Relaxed structures from a DFT study of the gas-phase oxidative addition IrCl3 + H2 → IrH2Cl3

They can include metastable forms and fragments. Learned potentials proposed many of the starting structures.

A free molecule (3 Cl, 2 H and 1 Ir atoms, singlet), relaxed in ωB97X-D3(BJ):
6
pbc="F F F"
Ir 0.258 -0.019 0.201
Cl 2.307 0.203 -0.6
Cl -1.174 1.185 1.463
Cl -1.057 -1.724 0.875
H -0.219 1.028 -0.807
H -0.115 -0.672 -1.132

A free molecule (3 Cl, 2 H and 1 Ir atoms, triplet), relaxed in ωB97X-D3(BJ):
6
pbc="F F F"
Ir 0.136 0.057 0.244
Cl 2.238 -0.232 -0.469
Cl -1.436 1.314 1.223
Cl -0.411 -2.027 0.956
H 0.069 1.143 -0.893
H -0.597 -0.256 -1.061

An intermediate (3 Cl, 2 H and 1 Ir atoms, triplet), relaxed in ωB97X-D3(BJ):
6
pbc="F F F"
Ir -0.123 -0.087 0.207
Cl -1.195 -0.843 2.002
Cl 0.941 1.54 1.261
Cl -0.981 -1.571 -1.189
H 1.017 0.205 -1.055
H 0.341 0.755 -1.226
